Relaxed surfaces of ZrZn3Ni2 (Imm2)

Miller indices refer to the conventional cell with roughly a = 5.0 Å, b = 4.8 Å, c = 6.9 Å. A slab's termination, or an adsorbate's site, needn't be the most stable one. Unless it was free, the lattice is the bulk crystal's, which may come from another functional.

A (011) slab (8 Ni, 12 Zn and 4 Zr atoms), relaxed in r2SCAN with the first 8 atoms held:
24
Lattice="4.8605 0 0 -2.4125 4.2196 0 0 0 29.5981" pbc="T T F"
Ni 4.582 0.162 12.037
Zr -0.343 3.019 12.485
Ni 3.299 0.906 14.039
Zn 0.883 0.903 14.056
Zn 2.102 3.005 14.056
Zn -0.407 3.056 15.542
Ni 2.006 1.656 16.058
Zr 4.355 0.293 16.506
Zn 4.711 0.087 7.721
Ni -0.146 2.905 8.036
Zr 2.273 1.501 8.343
Zn -0.175 1.513 10.023
Zn 1.047 3.621 10.023
Ni -1.388 3.625 10.072
Zn 2.173 1.559 11.508
Zn 1.932 0.284 18.101
Ni 0.718 2.404 18.057
Zn 3.16 2.401 18.101
Zn 4.27 0.343 19.502
Ni -0.54 3.133 20.111
Zr 1.704 1.831 20.569
Ni -2.004 3.983 21.785
Zn -0.752 1.84 22.267
Zn 0.477 3.96 22.267

A (110) slab (8 Ni, 12 Zn and 4 Zr atoms), relaxed in r2SCAN with the first 9 atoms held:
24
Lattice="4.8605 0 0 0.1628 4.8578 0 0 0 28.102" pbc="T T F"
Zn 1.209 2.302 11.869
Ni 3.625 2.317 11.862
Zr 4.844 4.789 12.739
Ni 2.332 1.066 13.616
Zn 2.428 3.481 13.609
Zn 4.779 2.279 14.486
Ni 1.213 4.684 15.355
Zn 3.657 4.669 15.362
Zr 2.268 2.299 16.232
Zn 0.118 2.371 7.805
Zn 3.817 4.818 8.04
Ni 1.431 4.8 8.494
Zr 2.487 2.499 9.269
Zn 4.823 1.07 10.12
Ni 4.916 3.564 10.128
Zn 2.512 4.81 11.015
Zn 4.729 1.015 17.092
Ni 4.788 3.459 17.142
Zn 2.352 4.622 17.916
Ni 3.476 2.177 18.841
Zn 1.059 2.207 18.928
Zr 4.667 4.658 19.686
Ni 2.202 0.641 20.328
Zn 2.406 3.154 20.834
